Relaxed crystal structures

Cu2SnTe3 (Cc), relaxed in r2SCAN+rVV10:
{"group": "Cc", "cell": {"a": 7.459, "b": 12.898, "c": 7.472, "beta": 109.51}, "sites": [["Cu", "4a", 0.3557, 0.2527, 0.6138], ["Cu", "4a", 0.371, 0.4173, 0.116], ["Sn", "4a", 0.3502, 0.0897, 0.0981], ["Te", "4a", 0.0049, 0.4038, 0.0029], ["Te", "4a", 0.9555, 0.0837, 0.9775], ["Te", "4a", 0.4947, 0.2635, 0.9749]]}

Cu2GeTe2Se (Cc), relaxed in r2SCAN+rVV10:
{"group": "Cc", "cell": {"a": 7.114, "b": 12.35, "c": 7.139, "beta": 109.44}, "sites": [["Cu", "4a", 0.365, 0.2355, 0.612], ["Cu", "4a", 0.3564, 0.4165, 0.1192], ["Ge", "4a", 0.3625, 0.0809, 0.1175], ["Se", "4a", -0.0035, 0.4186, 0.9972], ["Te", "4a", 0.9745, 0.0875, 0.9975], ["Te", "4a", 0.4882, 0.2527, 0.9864]]}

CsCuZrTe3 (P21/m), relaxed in r2SCAN+rVV10:
{"group": "P2_1/m", "cell": {"a": 9.907, "b": 4.172, "c": 11.031, "beta": 119.37}, "sites": [["Cs", "2e", 0.4766, 0.25, 0.7384], ["Cu", "2e", 0.0183, 0.75, 0.6048], ["Zr", "2e", 0.0301, 0.25, 0.835], ["Te", "2e", 0.1682, 0.25, 0.145], ["Te", "2e", 0.8354, 0.25, 0.5446], ["Te", "2e", 0.2462, 0.75, 0.8596]]}

CsCuZrTe3 (P2/m), relaxed in r2SCAN+rVV10:
{"group": "P2/m", "cell": {"a": 8.903, "b": 4.103, "c": 10.923, "beta": 96.84}, "sites": [["Zr", "1a", 0, 0, 0], ["Zr", "1c", 0, 0, 0.5], ["Cs", "2m", 0.4836, 0, 0.2888], ["Cu", "2n", 0.9317, 0.5, 0.7456], ["Te", "2m", 0.1135, 0, 0.7609], ["Te", "2n", 0.2263, 0.5, 0.0707], ["Te", "2n", 0.2278, 0.5, 0.4692]]}
